Relaxed structures: P2/c ScTaO4(11-1) on P3121 BiPO4(10-10)

2 cells of ScTaO4(11-1) on 2 of BiPO4(10-10), with [101] along [1-210]; the film is strained by +1.0% and −4.2% in the plane and +1.4% along its normal. The learned potential PET-MAD placed the film on the substrate, for up to three pairs of terminations. DFT then relaxed up to 6 Å on each side of the interface, with the rest of the substrate held and the rest of the film rigid, and the same atoms of each slab alone.

The strained slab of P2/c ScTaO4(11-1) alone (96 O, 24 Sc and 24 Ta atoms), relaxed in r2SCAN+rVV10:
144
Lattice="0 6.9527 0 -12.8877 0 0 0 0 30.72" pbc="T T F"
O -4.726 1.736 6.679
O -11.17 5.212 6.679
O -11.226 2.5 6.812
O -4.782 5.977 6.812
O -9.061 0.12 6.929
O -2.617 3.597 6.929
O -2.259 0.594 7.484
O -8.703 4.07 7.484
O -7.169 1.85 7.619
Sc -9.341 2.022 7.568
O -0.725 5.327 7.619
Sc -2.897 5.498 7.568
Ta -5.831 0.344 7.651
Ta -12.275 3.82 7.651
Ta -3.322 2.179 7.838
Ta -9.766 5.656 7.838
Sc -0.241 0.344 8.014
Sc -6.685 3.821 8.014
O -0.426 2.409 8.497
O -6.87 5.885 8.497
O -11.187 0.148 8.674
O -4.743 3.624 8.674
O -4.657 0.749 9.027
O -11.101 4.225 9.027
O -9.311 1.87 9.62
O -2.867 5.346 9.62
O -2.825 2.528 9.802
O -9.268 6.004 9.802
O -0.764 0.158 9.997
O -7.208 3.634 9.997
Ta -10.635 0.468 10.534
Ta -4.191 3.945 10.534
Sc -0.974 2.192 10.567
Sc -7.418 5.669 10.567
O -6.877 0.744 10.703
O -0.433 4.22 10.703
O -11.741 1.976 10.865
O -5.297 5.452 10.865
Sc -4.779 0.522 11.048
Ta -7.983 2.223 11.03
Sc -11.223 3.999 11.048
Ta -1.539 5.699 11.03
O -4.972 2.555 11.55
O -11.415 6.032 11.55
O -2.884 0.256 11.745
O -9.328 3.733 11.745
O -9.298 0.903 11.946
O -2.854 4.38 11.946
O -1.021 2.005 12.674
O -7.465 5.482 12.674
O -7.407 2.655 12.879
O -0.963 6.131 12.879
O -5.356 0.336 13.081
O -11.799 3.812 13.081
Ta -2.349 0.642 13.605
Ta -8.792 4.118 13.605
Sc -5.539 2.342 13.654
Sc -11.983 5.818 13.654
O -11.48 0.902 13.751
O -5.036 4.378 13.751
O -3.447 2.144 13.919
O -9.891 5.621 13.919
Sc -9.392 0.704 14.019
Sc -2.948 4.18 14.019
Ta -12.578 2.405 14.066
Ta -6.134 5.881 14.066
O -9.574 2.712 14.59
O -3.13 6.188 14.59
O -7.521 0.395 14.793
O -1.078 3.871 14.793
O -1.017 1.044 14.997
O -7.461 4.52 14.997
O -5.658 2.163 15.723
O -12.102 5.639 15.723
O -12.043 2.812 15.928
O -5.599 6.289 15.928
O -9.992 0.494 16.13
O -3.548 3.97 16.13
Ta -6.985 0.8 16.654
Sc -10.175 2.5 16.703
Ta -0.541 4.276 16.654
Sc -3.731 5.976 16.703
O -3.229 1.06 16.8
O -9.673 4.536 16.8
O -8.083 2.302 16.968
O -1.64 5.779 16.968
Sc -1.141 0.861 17.068
Ta -4.327 2.562 17.115
Sc -7.585 4.338 17.068
Ta -10.771 6.039 17.115
O -1.323 2.87 17.639
O -7.766 6.346 17.639
O -12.158 0.552 17.843
O -5.714 4.029 17.843
O -5.653 1.201 18.046
O -12.097 4.678 18.046
O -10.294 2.321 18.772
O -3.85 5.797 18.772
O -3.801 2.952 18.974
O -10.245 6.428 18.974
O -1.711 0.652 19.166
O -8.155 4.129 19.166
Ta -11.595 0.988 19.69
Sc -1.908 2.687 19.674
Ta -5.151 4.465 19.69
Sc -8.352 6.163 19.674
O -7.825 1.234 19.849
O -1.382 4.71 19.849
O -12.701 2.462 20.026
O -6.257 5.939 20.026
Sc -5.703 1.009 20.156
Ta -8.935 2.739 20.182
Sc -12.147 4.485 20.156
Ta -2.491 6.215 20.182
O -5.908 3.047 20.724
O -12.352 6.523 20.724
O -3.853 0.678 20.923
O -10.297 4.154 20.923
O -10.254 1.333 21.087
O -3.81 4.809 21.087
O -2.042 2.462 21.691
O -8.486 5.939 21.691
O -8.384 3.046 22.039
O -1.94 6.522 22.039
O -6.248 0.801 22.231
O -12.692 4.277 22.231
Sc -6.446 2.873 22.698
Sc -0.002 6.349 22.698
Ta -3.372 1.029 22.892
Ta -9.816 4.505 22.892
Sc -10.224 1.186 23.139
O -12.393 1.369 23.097
Ta -0.851 2.864 23.053
Sc -3.78 4.662 23.139
O -5.949 4.845 23.097
Ta -7.295 6.34 23.053
O -4.43 2.612 23.254
O -10.874 6.089 23.254
O -10.495 3.073 23.798
O -4.051 6.549 23.798
O -8.343 0.69 23.917
O -1.899 4.167 23.917
O -1.945 1.447 24.028
O -8.389 4.923 24.028
